Relaxed point defects in Cd2I3 (P-3m1)

Each is one defect in a periodic cell, named by the atoms that it adds and removes. Nearby atoms may have rearranged, and its site needn't be the most stable one. Unless it was free, the lattice is the bulk crystal's, which may come from another functional.

One Cd vacancy (Cd27I42), relaxed in r2SCAN+rVV10:
69
Lattice="-8.4998 -7.361 0 6.3748 18.4025 0 2.1249 3.6805 -23.226" pbc="T T T"
Cd -3.914 0.005 -22.089
Cd -0.335 7.358 -22.103
I 2.121 5.237 -22.009
Cd -2.01 3.432 -21.8
Cd 4.125 14.51 -21.826
Cd 2.215 10.932 -21.736
Cd 6.321 18.288 -21.742
I -2.062 5.982 -20.257
I -4.234 2.184 -20.166
I 0.014 2.263 -20.177
I 0.025 9.594 -20.242
I 2.163 13.307 -20.167
I 4.132 16.983 -20.19
I -6.368 -3.758 -16.792
I -4.26 -0.101 -16.765
I -2.126 3.59 -16.777
I 0.014 7.265 -16.779
I 2.128 10.941 -16.772
I 4.263 14.631 -16.77
I 6.375 18.301 -16.779
Cd -2.122 1.142 -15.066
Cd 0.009 4.824 -15.069
Cd -2.124 8.505 -15.058
Cd 0.003 12.186 -15.081
Cd 4.259 12.183 -15.061
Cd 2.123 15.861 -15.057
Cd 2.124 8.505 -15.046
I 0.009 2.376 -13.353
I -4.241 2.378 -13.337
I -2.116 6.059 -13.34
I 2.124 6.056 -13.332
I -0.002 9.742 -13.34
I 2.125 13.415 -13.347
I 4.248 17.104 -13.338
I -4.251 -2.416 -9.874
I -2.113 1.267 -9.879
I 0.004 4.941 -9.867
I -2.119 8.63 -9.885
I 2.12 8.624 -9.882
I -0.004 12.308 -9.871
I 4.251 12.309 -9.882
Cd -2.117 -1.176 -8.17
Cd -4.251 2.501 -8.183
Cd -2.116 6.183 -8.171
Cd 2.122 6.184 -8.16
Cd -0.007 9.859 -8.161
Cd 2.129 13.542 -8.165
Cd 0.003 2.489 -8.144
I -4.249 0.067 -6.456
I 2.119 11.091 -6.451
I 4.271 14.785 -6.456
I -6.367 -3.628 -6.437
I -2.129 3.731 -6.445
I -0.006 7.422 -6.432
I 6.372 18.445 -6.417
I -4.112 -2.266 -3.129
I 4.124 12.466 -3.127
I -0.007 5.052 -3.042
I 2.149 8.665 -2.963
I -2.192 1.395 -2.942
I 0.062 12.413 -2.944
I -2.115 8.878 -2.372
Cd -6.23 -3.373 -1.48
Cd -2.257 4.011 -1.478
Cd -0.006 0.508 -1.364
Cd -4.308 0.033 -1.223
Cd 2.24 11.107 -1.243
Cd 3.993 14.712 -1.168
Cd 0.218 7.351 -1.149
